Relaxed structures from a DFT study of interstitial F in amorphous Ga-Zn oxide (Ga:Zn = 2:1)

They can include metastable forms and reference structures, such as a clean host or a free molecule. Learned potentials proposed many of the starting structures, and made any amorphous part.

A periodic cell (FGa48O96Zn24, charge -1), relaxed in r2SCAN:
169
Lattice="12.835 0 0 0 12.835 0 0 0 12.835" pbc="T T T"
Ga 4.984 2.178 0.04
Ga 9.166 8.031 0.049
O 1.214 12.79 0.05
Ga 10.9 3.207 0.303
O 1.415 9.961 0.264
O 6.742 2.482 0.43
O 9.224 3.73 0.397
O 3.771 8.243 0.41
O 3.018 5.433 0.615
O 9.388 9.855 0.619
O 11.628 12.177 0.639
O 8.988 0.265 0.731
Ga 1.918 1.449 0.76
O 10.857 7.274 0.815
O 5.686 5.92 0.864
Ga 3.26 9.936 0.878
O 0.734 7.063 0.973
O 3.633 1.784 1.206
Ga 0.297 11.196 1.162
Ga 7.565 1.151 1.52
Ga 4.128 6.81 1.486
O 8.546 7.036 1.532
O 6.155 0.006 1.622
Zn 1.646 5.571 1.926
O 12.052 9.799 1.915
Zn 10.612 0.389 2.019
O 11.109 2.484 2.008
Ga 6.907 6.587 2.065
Ga 0.109 8.226 2.243
Ga 10.252 10.011 2.262
O 1.087 1.694 2.447
O 0.063 4.773 2.522
Ga 10.156 6.914 2.577
O 5.576 7.806 2.576
O 3.67 10.548 2.584
Ga 12.685 3.021 2.838
O 5.006 3.819 2.85
O 1.093 11.637 2.809
O 8.163 2.191 2.881
O 9.862 11.625 2.994
Zn 5.038 12.017 2.977
Zn 3.754 2.317 3.081
Zn 9.564 3.506 3.072
O 3.193 6.314 3.08
O 1.583 8.66 3.286
Zn 6.782 3.474 3.365
O 7.322 5.411 3.436
O 11.87 7.312 3.402
O 9.606 8.662 3.361
O 10.294 5.258 3.458
Ga 0.588 0.327 3.693
Ga 2.18 10.35 3.689
O 11.602 0.551 3.88
O 4.448 0.761 3.939
Ga 4.116 4.935 3.98
Ga 5.689 8.969 3.978
O 6.16 10.757 4.034
O 2.773 3.641 4.195
Ga 12.089 5.665 4.213
Zn 2.05 7.262 4.531
O 12.585 3.175 4.684
Ga 10.138 12.011 4.761
O 7.123 8.023 4.871
O 0.957 5.674 5.016
Ga 8.757 8.927 4.973
O 9.6 3.095 5.115
Ga 6.89 6.139 5.061
O 6.642 2.761 5.196
O 4.355 8.978 5.224
O 1.368 0.601 5.297
Ga 1.354 3.864 5.307
O 5.078 5.839 5.292
O 8.676 10.76 5.336
Ga 5.425 1.359 5.367
Zn 11.189 1.914 5.361
O 2.194 10.624 5.454
Ga 6.957 11.332 5.618
O 9.473 0.598 5.812
Ga 8.204 2.011 5.866
Zn 9.842 4.791 5.921
O 6.818 0.298 6.014
O 11.312 5.938 5.97
O 11.387 11.476 6.007
Ga 2.903 0.668 6.308
O 8.037 5.495 6.334
Ga 3.978 10.484 6.298
O 4.073 2.113 6.409
O 2.538 7.23 6.398
Zn 4.448 7.416 6.388
O 4.274 12.304 6.366
O 9.563 8.454 6.506
O 12.595 8.628 6.613
Zn 0.205 12.53 6.726
Zn 1.429 9.397 6.913
Zn 11.021 9.75 6.866
O 5.98 10.537 7.047
O 11.944 1.321 7.074
O 1.783 3.906 7.09
Ga 12.03 7.019 7.263
Ga 1.984 5.754 7.367
Zn 10.299 12.745 7.48
O 8.02 2.83 7.658
F 10.721 3.941 7.849
Zn 9.04 7.265 7.848
O 1.93 0.481 7.904
Ga 7.466 4.622 7.903
O 3.032 10.061 7.853
Zn 5.802 12.429 7.927
Zn 4.697 2.974 8.023
O 5.527 7.469 7.958
O 0.462 11.105 8.111
O 5.673 4.589 8.322
O 0.52 6.313 8.36
Zn 1.726 2.443 8.547
Ga 11.424 2.378 8.475
Zn 6.05 9.23 8.499
O 10.415 10.963 8.526
O 10.852 7.574 8.586
O 7.812 12.497 8.641
Ga 2.288 11.59 8.702
O 5.922 1.484 8.83
O 9.992 1.29 8.905
O 3.028 5.956 8.886
O 8.208 5.98 8.922
Ga 7.863 1.522 9.035
Ga 4.849 6.111 8.996
O 4.16 12.204 9.296
O 3.403 2.481 9.47
O 0.032 2.828 9.524
O 7.757 9.624 9.547
Ga 12.049 11.1 9.485
Ga 8.762 11.158 9.462
Ga 4.465 1.083 9.963
Ga 1.413 6.486 10.035
Ga 11.311 7.932 10.289
O 5.175 9.346 10.4
O 2.021 10.97 10.444
O 12.105 12.678 10.363
O 12.275 9.571 10.557
Zn 8.149 6.514 10.744
O 2.168 8.058 10.695
Zn 3.982 10.894 10.734
Zn 10.059 0.862 10.818
O 8.344 1.969 10.791
O 4.969 6.397 10.812
O 1.564 4.834 10.88
O 12.587 6.855 11.033
O 9.52 11.81 11.03
Ga 0.223 3.514 11.219
O 9.785 7.574 11.187
Ga 6.854 9.423 11.206
Ga 1.215 9.531 11.242
Zn 4.017 7.999 11.32
O 7.315 4.81 11.383
O 4.987 0.808 11.676
O 11.549 1.948 11.914
O 4.557 3.721 11.909
Ga 7.966 3.233 12.045
Ga 5.673 5.23 12.018
O 7.411 7.906 12.027
Ga 12.426 0.27 12.069
Ga 2.799 4.255 12.105
O 7.105 10.978 12.154
O 1.564 2.83 12.411
O 12.015 4.518 12.437
O 4.123 11.04 12.609
Ga 8.811 11.47 12.686
Ga 12.213 6.37 12.778
Zn 5.659 12.111 12.763

A periodic cell (FGa48O96Zn24, charge -1), relaxed in HSE06:
169
Lattice="12.835 0 0 0 12.835 0 0 0 12.835" pbc="T T T"
Ga 4.982 2.179 0.035
Ga 9.166 8.033 0.044
O 1.214 12.802 0.051
Ga 10.906 3.201 0.294
O 1.414 9.973 0.254
O 6.742 2.466 0.413
O 9.234 3.722 0.379
O 3.769 8.248 0.419
O 3.012 5.444 0.617
O 9.391 9.854 0.622
O 11.639 12.18 0.642
O 8.977 0.246 0.754
Ga 1.919 1.456 0.758
O 10.839 7.247 0.806
O 5.683 5.931 0.865
Ga 3.256 9.942 0.87
O 0.714 7.061 0.977
O 3.63 1.799 1.201
Ga 0.293 11.192 1.162
Ga 7.558 1.149 1.52
Ga 4.125 6.813 1.487
O 8.536 7.057 1.535
O 6.15 0.008 1.624
Zn 1.64 5.583 1.934
O 12.046 9.79 1.899
Zn 10.613 0.375 2.024
O 11.115 2.489 2
Ga 6.902 6.595 2.063
Ga 0.102 8.226 2.243
Ga 10.252 10.004 2.265
O 1.086 1.692 2.443
O 0.053 4.765 2.504
Ga 10.143 6.914 2.569
O 5.575 7.808 2.581
O 3.645 10.559 2.573
Ga 12.688 3.019 2.835
O 1.07 11.633 2.811
O 8.155 2.206 2.861
O 5.008 3.824 2.857
O 9.88 11.612 3.009
Zn 5.035 12.017 2.982
Zn 3.761 2.324 3.082
Zn 9.579 3.494 3.06
O 3.2 6.313 3.078
O 1.565 8.657 3.294
Zn 6.782 3.483 3.37
O 7.328 5.418 3.426
O 11.851 7.316 3.385
O 9.604 8.662 3.364
O 10.285 5.265 3.466
Ga 0.585 0.33 3.69
Ga 2.163 10.347 3.676
O 11.603 0.555 3.877
O 4.456 0.768 3.941
Ga 4.119 4.939 3.982
Ga 5.689 8.961 3.987
O 6.148 10.748 4.037
O 2.786 3.648 4.212
Ga 12.08 5.678 4.193
Zn 2.052 7.255 4.535
O 12.609 3.154 4.676
Ga 10.12 12.008 4.773
O 7.129 8.02 4.866
O 0.939 5.672 4.965
Ga 6.902 6.14 5.05
Ga 8.755 8.928 4.972
O 9.611 3.095 5.111
O 6.655 2.738 5.191
O 4.366 8.97 5.239
O 1.373 0.575 5.291
Ga 1.352 3.886 5.298
O 5.102 5.832 5.279
O 8.657 10.757 5.327
Ga 5.433 1.349 5.369
Zn 11.198 1.913 5.354
O 2.197 10.612 5.437
Ga 6.939 11.321 5.62
O 9.457 0.6 5.809
Ga 8.218 2.026 5.869
Zn 9.841 4.814 5.874
O 6.803 0.278 6.026
O 11.325 5.943 5.967
O 11.365 11.488 6.021
Ga 2.909 0.659 6.298
O 8.039 5.492 6.326
Ga 3.966 10.473 6.298
O 4.085 2.093 6.416
O 2.578 7.135 6.375
Zn 4.467 7.396 6.388
O 4.264 12.287 6.353
O 9.551 8.461 6.506
O 12.585 8.634 6.624
Zn 0.197 12.559 6.732
Zn 1.369 9.495 6.917
Zn 11.004 9.752 6.87
O 11.932 1.335 7.079
O 1.776 3.908 7.081
O 5.974 10.535 7.055
Ga 12.049 7.015 7.262
Ga 2.012 5.732 7.4
Zn 10.283 12.756 7.486
O 8.019 2.83 7.658
O 3.01 10.078 7.846
O 1.936 0.483 7.894
F 10.726 3.956 7.883
Ga 7.474 4.626 7.898
Zn 9.062 7.257 7.853
Zn 5.807 12.434 7.913
Zn 4.713 2.965 8.028
O 5.524 7.466 7.973
O 0.457 11.126 8.111
O 5.683 4.591 8.316
O 0.543 6.323 8.361
Zn 1.733 2.441 8.545
Ga 11.426 2.39 8.483
Zn 6.051 9.228 8.507
O 10.412 10.966 8.541
O 10.869 7.561 8.585
O 7.832 12.507 8.64
Ga 2.295 11.607 8.703
O 5.929 1.477 8.838
O 10.002 1.301 8.913
O 3.041 5.946 8.914
O 8.213 5.974 8.919
Ga 7.866 1.524 9.036
Ga 4.86 6.105 9.007
O 4.159 12.209 9.295
O 3.413 2.472 9.464
O 0.038 2.821 9.534
Ga 12.046 11.098 9.487
Ga 8.762 11.166 9.472
O 7.751 9.643 9.558
Ga 4.471 1.079 9.963
Ga 1.416 6.491 10.044
Ga 11.316 7.925 10.287
O 5.177 9.344 10.411
O 2.019 10.969 10.433
O 12.104 12.659 10.378
O 12.284 9.563 10.541
Zn 8.165 6.499 10.748
O 2.166 8.059 10.705
Zn 3.979 10.891 10.726
Zn 10.055 0.865 10.821
O 8.343 1.978 10.783
O 4.979 6.393 10.819
O 1.569 4.84 10.889
O 12.587 6.854 11.037
O 9.503 11.818 11.041
Ga 0.235 3.524 11.216
O 9.793 7.579 11.185
Ga 6.853 9.426 11.21
Ga 1.216 9.535 11.236
Zn 4.019 7.991 11.328
O 7.313 4.809 11.399
O 4.979 0.811 11.676
O 11.543 1.933 11.917
O 4.552 3.729 11.924
Ga 7.967 3.231 12.043
Ga 5.673 5.23 12.027
O 7.425 7.91 12.016
Ga 12.43 0.269 12.073
Ga 2.797 4.261 12.118
O 7.104 10.969 12.169
O 1.563 2.838 12.414
O 12.011 4.512 12.422
O 4.123 11.035 12.601
Ga 8.804 11.465 12.694
Ga 12.205 6.363 12.776
Zn 5.655 12.109 12.766
